Relaxed structures: Cmc21 Ca3Ti2O7(110) on Fd-3m MgAl2O4(111)

1 cell of Ca3Ti2O7(110) on 2 of MgAl2O4(111), with [001] along [1-10]; the film is strained by +4.9% and −2.0% in the plane and −0.4% along its normal. The learned potential PET-MAD placed the film on the substrate, for up to three pairs of terminations. DFT then relaxed up to 6 Å on each side of the interface, with the rest of the substrate held and the rest of the film rigid, and the same atoms of each slab alone.

The interface (32 Al, 24 Ca, 16 Mg, 120 O and 16 Ti atoms), relaxed in r2SCAN+rVV10:
208
Lattice="-2.8502 4.9368 0 -8.5507 -4.9368 0 0 0 53.76" pbc="T T F"
Al -5.713 3.282 6.921
Mg -5.799 -3.348 7.3
Mg -2.748 1.707 7.375
O -4.177 -2.411 7.722
O -2.879 -0.136 7.704
O -4.407 2.514 7.71
O -9.865 -2.407 8.046
O -7.181 -2.414 8.002
O -8.531 -0.075 8.005
O -5.688 0.008 8.038
O -2.866 4.926 8.03
Al -8.509 -3.26 8.902
Al -9.927 -0.804 8.901
Al -7.168 -0.848 8.871
Al -4.369 -0.79 9.008
Al -1.313 -0.759 9.035
Al -5.72 1.55 9.01
O -2.849 -1.643 9.796
O -8.523 -1.63 9.98
O -7.317 -4.224 10.129
O -5.647 -1.461 10.141
O -1.308 0.702 10.136
O -6.938 0.78 10.143
O -4.382 0.762 10.08
O -2.896 3.453 10.136
Mg -5.743 -3.316 10.71
Mg -2.808 1.669 10.759
Al -8.542 -4.932 11.311
Al -5.72 -0.011 11.332
Mg -2.849 -1.645 11.824
Mg -8.552 -1.647 11.873
O -8.551 -3.468 12.554
O -10.129 -0.734 12.554
O -6.972 -0.734 12.554
O -4.429 -0.734 12.554
O -1.272 -0.734 12.554
O -5.7 1.469 12.554
O -5.7 -3.291 12.679
O -2.85 1.646 12.679
Al -7.126 -4.114 13.655
Al -5.7 -1.646 13.655
Al -7.126 0.823 13.655
Al -4.275 0.823 13.655
Al -1.425 0.823 13.655
Al -2.85 3.291 13.655
O -5.7 0 14.63
O 0 0 14.63
O -6.972 -2.557 14.756
O -4.429 -2.557 14.756
O -8.551 0.177 14.756
O -2.85 0.177 14.756
O -4.122 2.38 14.756
O -1.578 2.38 14.756
Mg -8.551 -1.646 15.4
Mg -2.85 -1.646 15.4
Al -5.7 -3.291 15.982
Al -2.85 1.646 15.982
Mg -5.7 0 16.564
Mg 0 0 16.564
O -6.972 -4.026 17.208
O -5.701 -1.823 17.208
O -7.279 0.911 17.208
O -4.122 0.911 17.208
O -1.578 0.911 17.208
O -2.85 3.114 17.208
O -8.551 -1.646 17.333
O -2.85 -1.646 17.333
Al -7.126 -2.468 18.309
Al -4.275 -2.468 18.309
Al -8.551 0 18.309
Al -2.85 0 18.309
Al -4.275 2.468 18.309
Al -1.425 2.468 18.309
O -5.7 -3.291 19.285
O -2.85 1.646 19.285
O -8.551 -3.114 19.41
O -9.823 -0.911 19.41
O -7.279 -0.911 19.41
O -4.122 -0.911 19.41
O -1.578 -0.911 19.41
O -5.7 1.822 19.41
Mg -11.394 0.001 20.056
Mg -5.7 0.001 20.109
Al -8.561 -1.639 20.629
Al -5.703 3.288 20.638
Mg -5.709 -3.292 21.212
Mg -2.835 1.655 21.215
O -9.814 -2.358 21.832
O -7.263 -2.356 21.834
O -8.527 -0.162 21.845
O -2.881 -0.179 21.866
O -6.979 2.549 21.878
O -4.432 2.542 21.901
O -11.37 -0.011 21.974
O -5.655 0.028 22.098
Al -7.189 -0.843 22.949
Al -8.539 -3.272 22.954
Al -4.247 -0.869 22.987
Al -9.968 -0.813 23.007
Al -1.418 -0.811 22.973
Al -5.712 1.709 23.035
O -8.553 -1.641 23.931
O -1.326 0.773 23.885
O -7.246 -4.163 24.027
O -2.873 -1.613 23.992
O -5.725 -1.507 24.082
O -6.993 0.78 24.093
O -2.878 3.473 24.053
O -4.478 0.802 24.367
Mg -2.772 1.699 24.527
Mg -5.758 -3.317 24.762
Al -5.833 -0.122 25.169
Ca -0.137 0.126 25.583
O -7.091 -0.079 26.535
O -2.033 1.385 26.457
O -4.704 -0.656 26.608
O -6.171 -2.946 26.785
Ti -3.494 0.646 27.139
Ca -6.6 2.276 27.333
Ti -6.506 -1.399 27.702
O -4.358 2.031 27.988
Ca -9.072 0.23 28.27
O -2.805 4.537 28.331
O -2.736 -0.257 28.498
O -8.053 -1.828 28.649
Ca -1.135 1.583 28.769
O -6.766 0.624 28.972
O -5.24 -1.787 29.152
Ti -4.033 3.504 29.343
Ca -4.536 0.371 29.973
O -2.764 2.473 30.278
O -5.51 2.635 30.322
Ti -7.244 1.675 30.387
O -9.028 0.948 30.524
Ca -7.075 -1.773 30.791
O -1.227 0.051 30.768
Ca -10.457 -0.462 31.541
O -6.43 0.367 31.59
O -9.027 -2.366 31.81
Ti -1.98 1.389 31.948
O -4.881 -2.023 31.979
O -3.685 0.444 32.065
Ca -5.173 3.248 32.509
Ti -5.165 -0.445 32.991
O -2.887 2.943 33.138
O -1.37 0.523 33.52
Ca -7.863 1.053 33.452
O -10.011 0.353 33.675
O -6.768 -1.036 33.848
O -5.524 1.413 34.001
Ca -8.438 -2.576 34.068
O -4.01 -1.005 34.379
Ti -2.795 4.213 34.527
Ca -3.145 1.126 35.012
O -10.114 -1.748 35.545
O -4.303 3.376 35.455
Ti -5.975 2.373 35.568
O -7.754 1.686 35.713
O -8.584 -4.148 35.976
Ca -5.833 -1.075 36.002
Ca -9.237 0.254 36.698
O -5.187 1.093 36.719
O -7.799 -1.657 36.991
Ti -9.302 -2.838 37.129
O -3.653 -1.314 37.16
O -2.456 1.153 37.246
Ca -3.944 3.957 37.69
Ti -3.936 0.264 38.172
O -10.21 -1.284 38.319
Ca -6.635 1.762 38.633
O -8.693 -3.704 38.701
O -8.783 1.062 38.856
O -5.54 -0.327 39.029
Ca -7.21 -1.867 39.249
O -4.295 2.122 39.182
O -2.782 -0.296 39.56
Ti -10.117 -0.015 39.708
Ca -1.916 1.836 40.193
O -3.075 4.085 40.636
O -8.885 -1.039 40.726
Ti -4.747 3.082 40.749
O -6.526 2.395 40.894
O -7.356 -3.439 41.157
Ca -4.605 -0.366 41.183
Ca -8.003 0.985 41.91
O -3.991 1.799 41.926
O -6.559 -0.897 42.168
Ti -8.062 -2.129 42.318
O -2.463 -0.622 42.384
O -1.203 1.831 42.353
Ca -11.243 -0.223 42.815
Ti -2.627 1.008 43.349
O -8.982 -0.586 43.433
O -7.381 -2.959 43.811
Ca -5.3 2.53 44.056
Ca -5.879 -1.169 44.317
O -7.535 1.761 44.293
O -2.976 2.887 44.26
O -4.222 0.41 44.402
O -1.457 0.499 44.678
Ti -8.691 0.397 44.929
Ca -8.704 -2.783 45.652
O -7.585 -0.713 45.762
Ti -3.023 3.636 45.929
O -10.327 0.211 45.953
Ca -3.05 0.387 46.322
O -4.774 3.378 46.353
O -2.129 2.373 46.822

The strained slab of Cmc21 Ca3Ti2O7(110) alone (24 Ca, 56 O and 16 Ti atoms), relaxed in r2SCAN+rVV10:
96
Lattice="-2.8502 4.9368 0 -8.5507 -4.9368 0 0 0 34.56" pbc="T T F"
O -2.657 -1.231 6.81
O -2.214 1.566 7.272
Ca -3.332 3.511 7.306
O -5.238 -0.127 7.689
Ti -3.304 0.179 7.695
O -5.79 -2.971 7.873
Ca -6.298 1.909 8.011
Ti -6.211 -1.461 8.701
O -4.212 2.196 8.962
O -2.754 4.548 9.219
O -7.965 -1.79 9.344
Ca -9.109 0.265 9.322
O -2.678 -0.237 9.362
Ca -1.202 1.6 9.569
O -6.811 0.651 9.838
O -5.205 -1.705 10.19
Ti -4.062 3.471 10.288
Ca -4.402 0.448 10.808
O -2.724 2.516 11.242
Ti -7.189 1.666 11.329
O -5.487 2.632 11.28
O -9.008 0.986 11.479
Ca -7.06 -1.75 11.719
O -1.224 0.106 11.696
Ca -10.47 -0.43 12.482
O -6.416 0.383 12.492
O -8.998 -2.329 12.734
O -4.852 -1.986 12.904
Ti -1.951 1.426 12.873
O -3.656 0.481 12.989
Ca -5.143 3.285 13.433
Ti -5.136 -0.408 13.916
O -2.858 2.98 14.062
O -1.341 0.56 14.445
Ca -7.834 1.09 14.377
O -9.982 0.39 14.6
O -6.739 -0.999 14.773
O -5.494 1.45 14.926
Ca -8.409 -2.539 14.992
O -3.981 -0.968 15.304
Ti -2.766 4.25 15.451
Ca -3.116 1.164 15.936
O -4.274 3.413 16.38
O -10.085 -1.711 16.469
Ti -5.946 2.41 16.493
O -7.725 1.723 16.638
O -8.555 -4.111 16.901
Ca -5.804 -1.038 16.927
Ca -9.208 0.291 17.622
O -5.158 1.13 17.643
O -7.77 -1.62 17.915
Ti -9.273 -2.801 18.054
O -3.624 -1.277 18.085
O -2.427 1.19 18.17
Ca -3.915 3.994 18.614
Ti -3.907 0.301 19.097
O -10.181 -1.247 19.243
O -8.664 -3.667 19.625
Ca -6.606 1.799 19.558
O -8.754 1.099 19.781
O -5.511 -0.29 19.953
O -4.266 2.159 20.107
Ca -7.181 -1.83 20.173
O -2.753 -0.259 20.485
Ti -10.088 0.022 20.632
Ca -1.887 1.873 21.117
O -3.046 4.122 21.561
O -8.856 -1.002 21.65
Ti -4.718 3.119 21.674
O -6.497 2.432 21.819
O -7.327 -3.402 22.081
Ca -4.576 -0.329 22.107
Ca -7.974 1.022 22.835
O -3.962 1.836 22.85
O -6.53 -0.86 23.093
Ti -8.033 -2.092 23.243
O -2.434 -0.585 23.309
O -1.174 1.868 23.277
Ca -11.214 -0.186 23.739
Ti -2.598 1.045 24.273
O -8.953 -0.549 24.357
O -7.352 -2.922 24.735
Ca -5.271 2.567 24.98
Ca -5.85 -1.132 25.242
O -7.506 1.798 25.218
O -2.947 2.925 25.184
O -4.193 0.447 25.326
O -1.428 0.537 25.603
Ti -8.662 0.434 25.854
Ca -8.675 -2.746 26.577
O -7.556 -0.676 26.687
O -10.298 0.248 26.877
Ti -2.994 3.673 26.853
Ca -3.021 0.424 27.247
O -4.745 3.415 27.277
O -2.1 2.41 27.747
